Relaxed crystal structures

Sc4PtTe (Pnma), relaxed in r2SCAN:
{"group": "Pnma", "cell": {"a": 7.642, "b": 3.801, "c": 18.057}, "sites": [["Sc", "4c", 0.0055, 0.25, 0.0681], ["Sc", "4c", 0.0326, 0.25, 0.7887], ["Sc", "4c", 0.1354, 0.25, 0.5515], ["Sc", "4c", 0.1538, 0.25, 0.3495], ["Pt", "4c", 0.2568, 0.25, 0.9492], ["Te", "4c", 0.2715, 0.25, 0.1889]]}

MgPd4Pt (Cmmm), relaxed in r2SCAN:
{"group": "Cmmm", "cell": {"a": 3.918, "b": 11.72, "c": 3.935}, "sites": [["Mg", "2a", 0, 0, 0], ["Pd", "4i", 0, 0.3356, 0], ["Pd", "4j", 0, 0.167, 0.5], ["Pt", "2c", 0.5, 0, 0.5]]}

Sr4RhPt (C2/c), relaxed in r2SCAN:
{"group": "C2/c", "cell": {"a": 9.725, "b": 14.177, "c": 6.886, "beta": 125.07}, "sites": [["Sr", "8f", 0.1287, 0.1775, 0.0964], ["Sr", "8f", 0.2011, 0.4434, 0.2594], ["Rh", "4e", 0, 0.0024, 0.25], ["Pt", "4e", 0, 0.6358, 0.25]]}

CsPtTl4 (Pmma), relaxed in r2SCAN:
{"group": "Pmma", "cell": {"a": 9.654, "b": 3.995, "c": 9.944}, "sites": [["Cs", "2e", 0.25, 0, 0.4226], ["Pt", "2e", 0.25, 0, 0.8582], ["Tl", "2a", 0, 0, 0], ["Tl", "2f", 0.25, 0.5, 0.0879], ["Tl", "4j", 0.0752, 0.5, 0.7311]]}

Sc4PtAl (F-43m), relaxed in r2SCAN:
{"group": "F-43m", "cell": {"a": 12.694}, "sites": [["Sc", "16e", 0.1066, 0.1066, 0.1066], ["Sc", "24f", 0.3134, 0, 0], ["Sc", "24g", 0.5545, 0.25, 0.25], ["Pt", "16e", 0.8937, 0.8937, 0.8937], ["Al", "16e", 0.3311, 0.3311, 0.3311]]}

KPtPb4 (Immm), relaxed in r2SCAN:
{"group": "Immm", "cell": {"a": 5.783, "b": 8.718, "c": 16.754}, "sites": [["K", "4i", 0, 0, 0.3063], ["Pt", "4e", 0.2475, 0, 0], ["Pb", "4h", 0, 0.2144, 0.5], ["Pb", "4j", 0.5, 0, 0.1472], ["Pb", "8l", 0, 0.2102, 0.1023]]}

LiPtPb4 (I4/mcm), relaxed in r2SCAN:
{"group": "I4/mcm", "cell": {"a": 6.996, "c": 12.205}, "sites": [["Li", "4c", 0, 0, 0], ["Pt", "4a", 0, 0, 0.25], ["Pb", "16l", 0.1615, 0.6615, 0.1375]]}

SrPtIn4 (Cmcm), relaxed in r2SCAN:
{"group": "Cmcm", "cell": {"a": 4.573, "b": 17.15, "c": 7.533}, "sites": [["Sr", "4c", 0, 0.3747, 0.25], ["Pt", "4c", 0, 0.7247, 0.25], ["In", "4a", 0, 0, 0], ["In", "4c", 0, 0.5681, 0.25], ["In", "8f", 0, 0.1848, 0.05]]}

SrPtZn3Ge (P-6m2), relaxed in r2SCAN:
{"group": "P-6m2", "cell": {"a": 5.642, "c": 4.134}, "sites": [["Sr", "1a", 0, 0, 0], ["Pt", "1c", "1/3", "2/3", 0], ["Ge", "1e", "2/3", "1/3", 0], ["Zn", "3k", 0.4966, 0.5034, 0.5]]}

SrPtCd4 (P-6m2), relaxed in r2SCAN:
{"group": "P-6m2", "cell": {"a": 5.887, "c": 4.653}, "sites": [["Sr", "1a", 0, 0, 0], ["Pt", "1c", "1/3", "2/3", 0], ["Cd", "1e", "2/3", "1/3", 0], ["Cd", "3k", 0.4958, 0.5042, 0.5]]}
